Relaxed structures from a DFT study of Al on Si's site at the C core of the basal 30° Shockley partial in SiC (P63mc)

They can include metastable forms and reference structures, such as a clean host or a free molecule. Learned potentials proposed many of the starting structures, and made any amorphous part.

The defect in the dipole's cell (AlC448Si447, charge +1), relaxed in r2SCAN:
896
Lattice="19.1785 -20.1684 -0.681 18.2296 20.1684 0.7312 0 0 12.3107" pbc="T T T"
C 20.726 -0.311 0.031
Si 17.139 0.31 0.042
Si 20.82 -2.201 0.146
C 15.397 -0.331 0.097
Al 11.874 0.279 0.084
C 17.268 -17.957 0.182
Si 20.837 -17.332 0.188
C 20.886 -15.442 0.244
C 20.9 -5.352 0.249
Si 19.104 -4.729 0.236
C 19.06 -2.833 0.168
C 24.452 -2.792 0.201
Si 15.486 -2.216 0.201
Si 26.234 -2.169 0.235
C 15.552 -15.435 0.278
Si 19.116 -14.808 0.254
C 19.14 -12.914 0.288
C 24.5 -12.926 0.312
Si 15.588 -12.285 0.323
Si 20.927 -12.29 0.289
C 15.592 -10.405 0.325
C 20.932 -10.398 0.303
Si 17.37 -9.77 0.303
Si 22.714 -9.765 0.324
C 17.362 -7.88 0.287
C 22.707 -7.861 0.32
Si 15.581 -7.258 0.302
Si 20.918 -7.245 0.287
C 15.563 -5.377 0.277
Si 13.78 -4.748 0.316
Si 24.476 -4.703 0.285
C 13.742 -2.862 0.283
Si 10.245 -2.304 0.335
C 13.806 -12.904 0.363
C 10.256 -10.393 0.429
C 26.287 -10.402 0.384
Si 12.037 -9.771 0.377
Si 28.071 -9.774 0.448
C 12.033 -7.895 0.359
Si 10.253 -7.281 0.42
Si 26.284 -7.224 0.392
C 10.249 -5.416 0.424
C 26.282 -5.305 0.361
C 28.067 -7.856 0.473
Si 8.477 -4.785 0.498
Si 29.892 -4.71 0.532
C 8.479 -2.92 0.54
C 31.669 -5.347 0.587
C 29.926 -2.795 0.584
Si 5 -2.221 0.646
Si 8.668 0.239 0.573
C 3.217 -2.845 0.66
Si 31.747 -2.199 0.672
C 5.068 -0.327 0.744
C 31.844 -0.297 0.812
Si 3.324 0.312 0.771
Si 35.422 0.322 0.825
Si 30.129 0.376 0.866
C 3.422 2.203 0.867
Si 7.055 2.785 0.932
Si 33.748 2.85 0.95
C 8.843 2.116 0.983
C 30.208 2.246 1.011
C 7.087 4.687 0.992
Si 5.304 5.336 0.961
Si 7.111 7.858 1.039
Si 28.5 2.946 1.146
Si 10.698 5.297 1.117
Si 32.024 5.381 1.064
C 10.689 7.217 1.122
C 28.478 4.794 1.166
C 26.708 7.292 1.237
Si 12.473 7.851 1.205
Si 28.486 7.909 1.175
C 12.464 9.756 1.213
Si 24.925 10.403 1.23
C 24.928 12.279 1.225
Si 12.472 12.918 1.242
C 24.999 2.267 1.336
Si 12.508 2.79 1.337
C 12.501 4.699 1.264
C 23.182 4.756 1.332
Si 16.072 5.347 1.329
Si 26.704 5.423 1.25
C 16.052 7.247 1.284
C 21.384 7.266 1.314
Si 17.825 7.876 1.306
Si 23.15 7.901 1.289
C 17.818 9.766 1.292
C 23.149 9.776 1.268
Si 14.248 10.388 1.259
Si 19.595 10.4 1.293
C 14.252 12.293 1.277
C 19.602 12.293 1.299
Si 17.827 12.915 1.305
Si 23.158 12.911 1.27
C 17.85 14.806 1.334
C 23.173 14.791 1.3
Si 16.081 15.436 1.331
Si 21.411 15.432 1.334
C 14.335 2.186 1.424
C 19.71 2.216 1.439
Si 17.912 2.836 1.434
Si 23.208 2.877 1.388
C 17.866 4.726 1.363
Si 21.397 5.378 1.35
C 16.127 17.334 1.389
Si 17.923 17.963 1.408
Si 19.807 0.321 1.549
Si 25.092 0.394 1.489
C 17.997 19.859 1.486
C 18.067 -0.322 1.585
C 23.383 -0.295 1.558
Si 14.441 0.285 1.62
C 19.929 -17.959 1.712
Si 18.171 -17.327 1.73
C 16.398 -2.848 1.739
C 21.741 -2.82 1.706
Si 18.149 -2.21 1.694
Si 23.508 -2.189 1.707
C 18.214 -15.439 1.787
Si 16.451 -14.802 1.817
Si 21.795 -14.816 1.793
C 21.818 -12.916 1.826
Si 18.254 -12.288 1.832
Si 23.607 -12.297 1.849
C 18.26 -10.402 1.84
Si 20.039 -9.768 1.839
C 14.695 -7.883 1.85
C 20.032 -7.872 1.827
Si 18.247 -7.252 1.82
C 18.228 -5.365 1.786
C 23.584 -5.334 1.824
Si 16.439 -4.738 1.798
Si 21.782 -4.72 1.782
C 27.192 -2.741 1.838
Si 12.835 -2.231 1.83
C 12.711 -0.387 1.786
C 16.471 -12.913 1.852
Si 12.925 -12.272 1.912
C 12.926 -10.401 1.907
C 23.609 -10.397 1.869
Si 14.703 -9.769 1.867
Si 25.393 -9.766 1.914
C 25.388 -7.85 1.921
Si 12.913 -7.262 1.886
Si 23.597 -7.236 1.863
C 12.896 -5.381 1.872
Si 11.114 -4.751 1.946
Si 27.185 -4.681 1.91
Si 9.364 -9.771 1.977
C 9.362 -7.901 1.964
Si 7.589 -7.274 2.025
Si 28.966 -7.234 2.029
C 7.596 -5.405 2.049
C 28.973 -5.318 2.043
C 11.068 -2.836 1.954
Si 5.84 -4.748 2.105
Si 32.581 -4.726 2.149
Si 7.668 -2.26 2.114
Si 29.017 -2.187 2.116
C 5.873 -2.857 2.162
C 32.623 -2.822 2.209
Si 2.349 -2.208 2.21
C 7.824 -0.369 2.19
Si 34.43 -2.203 2.252
C 2.414 -0.314 2.287
C 29.151 -0.273 2.349
C 34.505 -0.306 2.347
Si 0.667 0.319 2.307
Si 6.03 0.285 2.272
Si 32.757 0.335 2.375
C 6.124 2.175 2.439
Si 4.347 2.818 2.424
C 32.843 2.22 2.482
C 4.393 4.713 2.483
Si 9.784 2.718 2.611
Si 31.106 2.875 2.555
C 9.792 4.645 2.621
C 31.124 4.752 2.607
Si 8.003 5.305 2.554
C 8.008 7.222 2.582
C 27.593 2.336 2.71
Si 29.371 5.418 2.692
C 29.373 7.288 2.702
Si 9.793 7.846 2.65
C 9.787 9.756 2.677
Si 11.569 10.389 2.743
Si 27.604 0.542 2.756
C 25.824 4.792 2.811
Si 13.394 5.331 2.799
C 13.377 7.237 2.761
C 24.042 7.283 2.827
Si 15.153 7.866 2.811
Si 20.49 7.887 2.85
Si 25.814 7.909 2.782
C 15.144 9.762 2.805
C 20.485 9.771 2.831
C 25.815 9.776 2.761
Si 16.924 10.394 2.828
Si 22.26 10.405 2.812
C 11.569 12.302 2.767
C 16.93 12.293 2.84
C 22.267 12.291 2.812
Si 15.152 12.914 2.826
Si 20.495 12.916 2.838
C 11.608 2.132 2.895
C 22.359 2.231 2.946
Si 15.231 2.818 2.949
Si 25.819 2.937 2.854
C 15.192 4.713 2.87
C 20.528 4.737 2.901
Si 18.74 5.362 2.895
Si 24.044 5.406 2.856
C 18.721 7.256 2.853
C 15.174 14.81 2.854
C 20.515 14.802 2.867
Si 18.749 15.436 2.882
C 18.791 17.33 2.937
C 17.041 2.205 2.983
Si 20.569 2.85 2.964
C 15.424 -0.337 3.149
C 20.711 -0.312 3.106
C 26.04 -0.267 3.085
Si 17.155 0.309 3.102
Si 22.446 0.339 3.07
C 19.056 -2.835 3.247
Si 20.814 -2.202 3.224
C 17.267 -17.957 3.257
Si 20.839 -17.333 3.264
C 20.887 -15.443 3.321
Si 19.117 -14.808 3.331
C 20.898 -5.354 3.327
Si 19.103 -4.73 3.314
C 24.445 -2.795 3.281
Si 15.493 -2.223 3.269
Si 26.225 -2.167 3.32
Si 11.817 0.241 3.308
C 15.551 -15.434 3.354
C 13.805 -12.903 3.439
C 19.14 -12.914 3.365
C 24.499 -12.924 3.389
Si 15.588 -12.284 3.398
Si 20.927 -12.291 3.366
C 15.592 -10.404 3.4
C 20.932 -10.399 3.38
Si 17.37 -9.771 3.379
Si 22.714 -9.767 3.402
C 12.033 -7.895 3.436
C 17.364 -7.881 3.363
C 22.706 -7.863 3.398
Si 15.583 -7.261 3.379
Si 20.917 -7.247 3.365
C 15.567 -5.381 3.352
C 26.28 -5.306 3.441
Si 13.785 -4.761 3.393
Si 24.473 -4.704 3.365
C 13.752 -2.884 3.35
C 10.256 -10.392 3.506
C 26.287 -10.404 3.461
Si 12.037 -9.771 3.453
Si 28.071 -9.774 3.526
Si 10.253 -7.283 3.488
Si 26.283 -7.224 3.471
C 10.248 -5.418 3.495
C 28.066 -7.856 3.551
Si 8.478 -4.789 3.586
Si 29.89 -4.704 3.613
C 8.475 -2.918 3.647
Si 10.235 -2.316 3.598
C 31.667 -5.345 3.665
C 3.217 -2.844 3.732
C 29.919 -2.787 3.666
Si 5.001 -2.221 3.716
Si 31.74 -2.194 3.751
C 5.08 -0.327 3.787
Si 3.33 0.311 3.828
Si 8.601 0.259 3.835
C 31.828 -0.292 3.892
Si 35.42 0.323 3.899
C 3.426 2.202 3.942
Si 30.101 0.38 3.987
Si 7.04 2.799 4.018
Si 33.745 2.851 4.026
Si 5.302 5.34 4.039
C 8.813 2.137 4.082
C 30.196 2.253 4.092
C 7.082 4.694 4.071
Si 32.023 5.382 4.141
Si 7.112 7.855 4.116
C 10.226 -0.509 4.165
Si 28.479 2.951 4.248
C 28.479 4.804 4.242
Si 10.701 5.292 4.192
C 10.691 7.212 4.197
C 12.505 4.688 4.329
Si 26.704 5.427 4.33
C 26.708 7.296 4.315
Si 12.473 7.85 4.282
Si 28.485 7.911 4.251
C 12.464 9.756 4.291
C 23.149 9.777 4.346
Si 14.248 10.389 4.337
Si 24.925 10.403 4.308
C 24.928 12.28 4.302
Si 12.471 12.92 4.32
Si 23.158 12.912 4.346
C 24.988 2.26 4.414
Si 12.534 2.79 4.421
C 17.866 4.725 4.442
C 23.18 4.756 4.41
Si 16.072 5.346 4.407
Si 21.397 5.378 4.428
C 16.053 7.246 4.362
C 21.383 7.266 4.391
Si 17.825 7.876 4.384
Si 23.149 7.902 4.367
C 17.817 9.766 4.37
Si 19.595 10.4 4.371
C 14.251 12.294 4.355
C 19.602 12.293 4.377
Si 17.827 12.915 4.383
C 17.85 14.806 4.412
C 23.173 14.792 4.373
Si 16.081 15.437 4.408
Si 21.411 15.432 4.409
C 14.36 2.189 4.498
C 19.708 2.215 4.519
Si 17.911 2.834 4.513
Si 23.208 2.874 4.466
C 16.127 17.335 4.464
Si 17.922 17.963 4.485
C 23.351 -0.295 4.619
Si 19.8 0.32 4.63
Si 25.068 0.374 4.569
C 17.994 19.859 4.563
C 18.055 -0.321 4.668
Si 14.542 0.292 4.673
C 19.931 -17.96 4.788
Si 18.171 -17.328 4.806
C 16.391 -2.846 4.82
C 21.734 -2.824 4.782
Si 18.145 -2.21 4.774
Si 23.496 -2.185 4.782
C 12.855 -0.37 4.78
C 18.214 -15.44 4.864
Si 16.45 -14.802 4.895
Si 21.792 -14.813 4.871
C 16.47 -12.912 4.929
C 21.816 -12.914 4.904
Si 18.254 -12.288 4.91
Si 23.607 -12.297 4.927
C 18.259 -10.402 4.917
C 23.609 -10.397 4.947
Si 14.708 -9.775 4.945
Si 20.039 -9.769 4.916
C 14.706 -7.896 4.927
C 20.031 -7.872 4.905
Si 18.246 -7.253 4.897
Si 23.596 -7.238 4.941
C 18.226 -5.366 4.864
C 23.582 -5.338 4.902
Si 16.436 -4.738 4.877
Si 21.78 -4.722 4.86
C 27.192 -2.739 4.914
Si 12.88 -2.262 4.892
Si 12.926 -12.269 4.989
C 12.928 -10.398 4.984
Si 25.393 -9.766 4.991
C 9.365 -7.892 5.043
C 25.388 -7.85 4.999
Si 12.93 -7.285 4.965
C 12.929 -5.424 4.951
Si 11.155 -4.836 5.021
Si 27.186 -4.675 4.989
C 11.171 -3.01 5.025
Si 9.365 -9.767 5.055
Si 7.588 -7.275 5.103
Si 28.966 -7.232 5.106
C 7.589 -5.406 5.127
C 28.973 -5.318 5.121
Si 5.83 -4.754 5.183
Si 32.582 -4.725 5.225
C 5.842 -2.87 5.24
Si 7.605 -2.25 5.198
Si 29.015 -2.159 5.207
C 32.627 -2.823 5.282
Si 2.355 -2.208 5.287
Si 34.432 -2.203 5.327
C 7.615 -0.358 5.291
C 2.433 -0.313 5.361
C 34.512 -0.305 5.418
Si 0.674 0.318 5.382
Si 5.931 0.302 5.363
Si 32.767 0.336 5.448
C 29.141 -0.257 5.473
C 6.1 2.188 5.52
Si 4.336 2.83 5.504
C 32.843 2.222 5.556
Si 31.104 2.876 5.632
C 4.387 4.72 5.561
Si 8.005 5.306 5.633
Si 9.802 2.735 5.684
C 9.797 4.652 5.699
C 31.125 4.755 5.684
C 8.008 7.221 5.66
Si 9.794 7.844 5.728
C 27.585 2.376 5.782
Si 29.374 5.429 5.765
C 13.375 7.23 5.837
C 29.376 7.296 5.777
C 9.787 9.755 5.754
C 25.816 9.78 5.839
Si 11.569 10.389 5.82
C 11.568 12.302 5.844
C 10.245 -0.516 5.903
Si 25.829 2.94 5.918
C 25.819 4.8 5.887
Si 13.391 5.322 5.88
Si 24.044 5.408 5.933
C 18.722 7.256 5.93
C 24.041 7.286 5.904
Si 15.152 7.863 5.888
Si 20.49 7.887 5.928
Si 25.814 7.912 5.86
C 15.143 9.76 5.882
C 20.486 9.772 5.909
Si 16.924 10.394 5.906
Si 22.261 10.406 5.89
C 16.93 12.292 5.917
C 22.268 12.292 5.89
Si 15.152 12.914 5.903
Si 20.495 12.917 5.916
C 15.175 14.809 5.931
C 20.516 14.803 5.944
C 11.639 2.154 5.957
C 22.361 2.23 6.026
Si 15.232 2.819 6.035
Si 20.572 2.85 6.043
C 15.191 4.712 5.95
C 20.529 4.737 5.979
Si 18.741 5.362 5.973
Si 18.75 15.437 5.96
C 18.794 17.332 6.014
C 25.947 -0.286 6.09
Si 22.448 0.337 6.144
Si 27.581 0.559 6.138
C 17.04 2.205 6.065
C 20.714 -0.314 6.186
Si 11.872 0.261 6.215
Si 17.15 0.31 6.198
C 17.267 -17.957 6.333
Si 20.836 -17.333 6.343
C 19.057 -2.836 6.324
Si 20.815 -2.203 6.302
C 15.406 -0.332 6.253
C 15.551 -15.434 6.432
C 20.885 -15.442 6.399
Si 19.116 -14.808 6.409
C 19.14 -12.914 6.443
Si 20.926 -12.291 6.445
C 17.363 -7.88 6.443
Si 20.917 -7.247 6.443
C 15.565 -5.378 6.433
C 20.899 -5.355 6.405
Si 19.104 -4.731 6.392
Si 24.47 -4.705 6.441
C 13.747 -2.867 6.441
C 24.432 -2.803 6.355
Si 15.494 -2.22 6.357
Si 26.203 -2.151 6.374
C 13.805 -12.902 6.517
C 24.501 -12.927 6.467
Si 15.587 -12.284 6.478
C 15.593 -10.404 6.481
C 20.932 -10.399 6.458
C 26.288 -10.404 6.539
Si 12.037 -9.771 6.533
Si 17.37 -9.771 6.458
Si 22.714 -9.766 6.479
C 12.033 -7.896 6.515
C 22.706 -7.863 6.476
Si 15.582 -7.26 6.457
Si 26.284 -7.221 6.548
C 26.279 -5.302 6.519
Si 13.782 -4.755 6.474
Si 10.253 -2.317 6.497
C 10.257 -10.392 6.584
Si 28.071 -9.773 6.603
C 28.066 -7.855 6.627
Si 10.253 -7.282 6.576
C 10.249 -5.415 6.58
C 31.671 -5.347 6.742
Si 8.48 -4.782 6.653
Si 29.895 -4.705 6.688
C 8.486 -2.907 6.692
C 29.935 -2.797 6.739
Si 8.667 0.247 6.745
C 3.216 -2.844 6.815
Si 4.999 -2.22 6.802
Si 31.754 -2.194 6.826
C 5.069 -0.327 6.897
Si 3.324 0.312 6.925
C 31.874 -0.295 6.966
Si 35.421 0.322 6.975
Si 30.149 0.355 7.036
C 3.422 2.202 7.022
C 8.847 2.115 7.141
Si 7.053 2.784 7.09
Si 33.746 2.85 7.102
C 7.089 4.685 7.148
Si 5.305 5.335 7.116
C 30.202 2.247 7.166
Si 32.023 5.383 7.218
Si 7.113 7.856 7.194
Si 28.486 2.984 7.296
C 28.49 4.83 7.319
Si 10.699 5.293 7.276
C 10.691 7.213 7.277
Si 28.486 7.911 7.33
C 12.499 4.685 7.412
Si 26.708 5.431 7.402
C 16.054 7.247 7.439
C 26.708 7.299 7.392
Si 12.473 7.852 7.359
Si 23.15 7.902 7.445
C 12.464 9.756 7.368
C 17.818 9.766 7.448
C 23.149 9.777 7.424
Si 14.248 10.388 7.414
Si 19.595 10.401 7.449
Si 24.925 10.404 7.386
C 14.252 12.293 7.433
C 24.928 12.28 7.381
Si 12.473 12.919 7.397
Si 23.158 12.911 7.426
C 25.001 2.255 7.49
Si 12.522 2.782 7.514
Si 23.218 2.871 7.543
C 17.868 4.726 7.519
C 23.183 4.754 7.488
Si 16.074 5.348 7.486
Si 21.399 5.376 7.506
C 21.384 7.265 7.47
Si 17.826 7.876 7.461
C 19.602 12.293 7.454
Si 17.827 12.915 7.461
C 17.85 14.806 7.489
C 23.172 14.792 7.455
Si 16.081 15.437 7.485
Si 21.41 15.432 7.489
C 16.127 17.335 7.54
Si 25.07 0.361 7.628
C 14.343 2.189 7.581
C 19.711 2.216 7.597
Si 17.914 2.837 7.592
Si 17.922 17.963 7.561
C 17.995 19.859 7.637
C 18.074 -0.322 7.743
C 23.353 -0.298 7.713
Si 19.812 0.321 7.708
Si 14.453 0.294 7.764
C 19.927 -17.959 7.866
Si 18.169 -17.328 7.884
C 18.213 -15.44 7.942
Si 21.794 -14.816 7.948
C 18.229 -5.366 7.942
Si 21.78 -4.722 7.938
C 16.402 -2.849 7.895
C 21.734 -2.824 7.863
Si 18.152 -2.211 7.851
Si 23.498 -2.188 7.86
C 12.664 -0.35 7.851
Si 16.45 -14.802 7.972
C 16.47 -12.913 8.007
C 21.818 -12.916 7.981
Si 18.253 -12.289 7.987
Si 23.607 -12.297 8.004
C 18.26 -10.402 7.995
C 23.609 -10.397 8.024
Si 14.704 -9.769 8.023
Si 20.039 -9.769 7.994
C 14.695 -7.883 8.005
C 20.032 -7.872 7.984
Si 12.913 -7.264 8.042
Si 18.247 -7.253 7.976
Si 23.596 -7.236 8.019
C 12.895 -5.385 8.027
C 23.583 -5.336 7.982
Si 16.441 -4.739 7.954
C 27.206 -2.72 7.981
Si 12.831 -2.231 7.973
Si 12.926 -12.269 8.068
C 12.928 -10.399 8.063
Si 9.364 -9.771 8.133
Si 25.393 -9.765 8.068
C 9.362 -7.9 8.12
C 25.388 -7.849 8.076
Si 11.115 -4.754 8.104
Si 27.191 -4.666 8.061
C 11.069 -2.834 8.11
Si 7.589 -7.273 8.18
Si 28.966 -7.232 8.183
C 7.597 -5.401 8.202
C 28.975 -5.318 8.197
Si 5.839 -4.747 8.26
Si 32.583 -4.727 8.303
C 5.873 -2.856 8.316
Si 7.667 -2.256 8.274
Si 29.051 -2.169 8.279
C 7.82 -0.366 8.346
C 32.63 -2.825 8.364
Si 2.347 -2.208 8.364
Si 34.435 -2.203 8.407
C 2.411 -0.314 8.44
Si 6.025 0.287 8.428
C 34.521 -0.307 8.502
Si 0.664 0.319 8.46
Si 32.776 0.332 8.53
Si 27.646 0.554 8.517
C 29.28 -0.292 8.573
C 6.122 2.175 8.595
C 32.848 2.22 8.635
Si 4.345 2.818 8.579
C 4.392 4.713 8.638
Si 31.108 2.873 8.702
Si 8.003 5.306 8.712
C 8.008 7.223 8.738
Si 9.786 2.722 8.777
C 9.791 4.648 8.778
C 31.126 4.753 8.763
Si 29.376 5.428 8.846
Si 9.793 7.847 8.805
C 9.786 9.757 8.831
C 27.625 2.372 8.862
C 13.377 7.238 8.911
C 29.376 7.296 8.861
Si 25.815 7.91 8.937
C 25.815 9.777 8.917
Si 11.57 10.389 8.897
C 11.569 12.302 8.922
Si 25.853 2.932 8.988
C 15.192 4.715 9.024
C 25.829 4.794 8.961
Si 13.394 5.334 8.953
Si 24.05 5.404 9.008
C 18.722 7.256 9.008
C 24.043 7.283 8.982
Si 15.154 7.866 8.965
Si 20.49 7.887 9.005
C 15.144 9.762 8.96
C 20.485 9.771 8.987
Si 16.925 10.394 8.983
Si 22.26 10.405 8.968
C 16.931 12.293 8.995
C 22.267 12.291 8.967
Si 15.153 12.913 8.981
Si 20.495 12.916 8.994
C 15.177 14.809 9.009
C 20.514 14.802 9.022
Si 18.749 15.436 9.037
C 11.609 2.137 9.052
C 17.042 2.206 9.138
C 22.364 2.23 9.104
Si 15.233 2.821 9.113
Si 20.573 2.85 9.121
C 20.529 4.736 9.057
Si 18.741 5.361 9.051
C 18.79 17.33 9.092
C 26.078 -0.245 9.2
Si 22.455 0.339 9.228
C 15.425 -0.334 9.288
C 20.718 -0.312 9.273
Si 17.155 0.31 9.252
C 17.268 -17.958 9.414
Si 20.837 -17.333 9.419
C 19.058 -2.834 9.405
C 24.454 -2.788 9.43
Si 15.491 -2.221 9.42
Si 20.817 -2.202 9.382
C 15.552 -15.435 9.511
C 20.886 -15.442 9.476
Si 19.116 -14.808 9.486
C 19.14 -12.914 9.521
C 24.498 -12.923 9.544
Si 20.927 -12.29 9.522
C 20.932 -10.398 9.536
Si 17.37 -9.771 9.535
C 17.364 -7.881 9.519
Si 15.583 -7.26 9.535
Si 20.917 -7.246 9.522
C 15.567 -5.38 9.507
C 20.899 -5.353 9.484
Si 13.784 -4.758 9.543
Si 19.104 -4.729 9.471
Si 24.478 -4.698 9.516
C 13.75 -2.88 9.49
Si 26.236 -2.135 9.451
Si 11.804 0.246 9.473
C 13.806 -12.904 9.596
Si 15.588 -12.285 9.554
C 15.593 -10.405 9.555
C 26.287 -10.402 9.615
Si 12.037 -9.771 9.609
Si 22.714 -9.766 9.557
C 12.033 -7.895 9.592
C 22.706 -7.862 9.554
Si 10.253 -7.283 9.644
Si 26.285 -7.221 9.623
C 26.283 -5.301 9.592
C 10.257 -10.392 9.664
Si 28.071 -9.773 9.68
C 28.067 -7.855 9.705
C 10.248 -5.418 9.65
Si 8.477 -4.787 9.743
C 31.672 -5.351 9.82
Si 29.897 -4.713 9.767
C 8.472 -2.918 9.803
C 29.938 -2.809 9.823
Si 10.23 -2.31 9.761
C 3.216 -2.844 9.887
Si 4.999 -2.22 9.872
Si 31.756 -2.196 9.909
C 5.07 -0.326 9.938
Si 3.324 0.312 9.981
Si 8.594 0.262 9.996
C 31.877 -0.297 10.059
Si 35.423 0.321 10.058
Si 30.153 0.36 10.094
C 3.423 2.203 10.097
C 8.809 2.143 10.239
C 30.219 2.241 10.248
Si 7.039 2.801 10.175
Si 33.748 2.849 10.181
C 7.079 4.698 10.227
Si 5.301 5.341 10.194
C 10.21 -0.51 10.32
Si 32.024 5.381 10.295
Si 7.111 7.858 10.271
Si 28.507 2.95 10.361
C 28.488 4.804 10.403
Si 10.699 5.3 10.35
C 10.69 7.219 10.352
Si 12.473 7.851 10.436
Si 28.487 7.91 10.409
C 12.465 9.756 10.446
C 12.506 4.707 10.475
Si 26.711 5.423 10.479
C 16.052 7.246 10.517
C 21.385 7.266 10.547
C 26.71 7.293 10.47
Si 17.825 7.876 10.539
Si 23.151 7.901 10.522
C 17.817 9.766 10.525
C 23.149 9.776 10.502
Si 14.249 10.388 10.492
Si 19.595 10.4 10.527
Si 24.925 10.403 10.463
C 14.253 12.292 10.51
C 19.602 12.293 10.532
C 24.928 12.28 10.457
Si 12.474 12.917 10.475
Si 17.827 12.915 10.539
Si 23.158 12.912 10.501
C 23.173 14.792 10.528
C 25.006 2.27 10.562
Si 12.523 2.808 10.589
Si 23.217 2.876 10.618
C 17.865 4.725 10.597
C 23.184 4.756 10.564
Si 16.071 5.346 10.564
Si 21.399 5.377 10.583
C 17.851 14.806 10.567
Si 16.082 15.436 10.564
Si 21.41 15.433 10.564
C 16.128 17.334 10.621
Si 17.923 17.963 10.641
Si 25.116 0.396 10.681
C 14.355 2.192 10.652
C 19.709 2.215 10.674
Si 17.91 2.834 10.67
C 17.997 19.859 10.72
C 18.052 -0.32 10.824
C 23.398 -0.292 10.789
Si 14.529 0.288 10.815
Si 19.801 0.321 10.788
C 19.931 -17.96 10.945
C 21.746 -2.818 10.939
Si 18.143 -2.208 10.929
Si 23.514 -2.186 10.935
C 12.878 -0.393 10.852
Si 18.171 -17.329 10.962
C 18.215 -15.44 11.02
Si 21.791 -14.811 11.026
C 18.225 -5.364 11.02
Si 16.435 -4.736 11.032
Si 21.784 -4.719 11.015
C 16.388 -2.843 10.974
Si 12.875 -2.242 11.037
Si 16.451 -14.802 11.05
C 16.47 -12.912 11.085
C 21.816 -12.913 11.059
Si 12.925 -12.271 11.146
Si 18.254 -12.288 11.065
Si 23.606 -12.296 11.082
C 12.927 -10.4 11.14
C 18.259 -10.402 11.073
C 23.609 -10.396 11.102
Si 14.708 -9.775 11.101
Si 20.039 -9.768 11.072
Si 25.394 -9.765 11.146
C 14.706 -7.896 11.083
C 20.03 -7.872 11.061
Si 12.93 -7.282 11.12
Si 18.245 -7.252 11.053
Si 23.598 -7.235 11.096
C 12.929 -5.421 11.104
C 23.587 -5.333 11.056
Si 27.188 -4.675 11.139
C 27.2 -2.733 11.064
Si 9.365 -9.767 11.211
C 9.364 -7.893 11.198
C 25.389 -7.848 11.153
Si 11.155 -4.831 11.177
C 11.171 -3.01 11.178
Si 7.588 -7.275 11.258
Si 28.966 -7.235 11.261
C 7.588 -5.409 11.281
C 28.973 -5.322 11.275
Si 5.83 -4.753 11.338
Si 29.028 -2.186 11.342
Si 32.583 -4.728 11.381
C 5.84 -2.87 11.395
C 32.63 -2.827 11.444
Si 2.355 -2.208 11.443
Si 7.605 -2.247 11.358
C 7.592 -0.354 11.438
Si 34.434 -2.204 11.487
C 2.432 -0.313 11.518
Si 0.675 0.318 11.54
Si 5.918 0.306 11.515
C 29.18 -0.278 11.582
C 34.52 -0.308 11.585
Si 32.777 0.333 11.606
C 6.095 2.192 11.675
C 32.851 2.219 11.717
Si 4.334 2.832 11.659
C 4.385 4.722 11.716
Si 9.81 2.755 11.844
Si 31.115 2.875 11.779
C 31.127 4.752 11.842
Si 8.001 5.315 11.788
C 8.004 7.229 11.815
Si 27.62 0.54 11.899
C 27.603 2.336 11.93
C 9.784 4.673 11.853
Si 29.375 5.42 11.922
C 29.375 7.289 11.939
Si 9.792 7.847 11.883
C 9.787 9.758 11.91
C 25.828 4.792 12.041
Si 13.389 5.327 12.035
C 13.375 7.234 11.993
Si 15.152 7.864 12.044
Si 25.816 7.909 12.014
C 15.144 9.761 12.038
C 25.816 9.777 11.995
Si 11.57 10.389 11.975
Si 22.261 10.406 12.045
C 11.569 12.301 12
C 22.268 12.292 12.045
C 10.185 -0.548 12.051
C 11.616 2.248 12.097
Si 25.828 2.937 12.074
C 15.189 4.712 12.106
C 20.53 4.736 12.134
Si 18.741 5.361 12.128
Si 24.047 5.405 12.086
C 18.722 7.256 12.086
C 24.044 7.283 12.06
Si 20.49 7.887 12.083
C 20.486 9.771 12.064
Si 16.924 10.394 12.061
C 16.931 12.292 12.073
Si 15.153 12.913 12.059
Si 20.496 12.917 12.071
C 15.176 14.808 12.087
C 20.516 14.803 12.1
Si 18.751 15.436 12.115
C 17.037 2.206 12.22
C 22.366 2.231 12.178
Si 15.226 2.815 12.189
Si 20.573 2.85 12.197
C 18.794 17.331 12.171
C 26.068 -0.263 12.323
Si 22.466 0.341 12.301
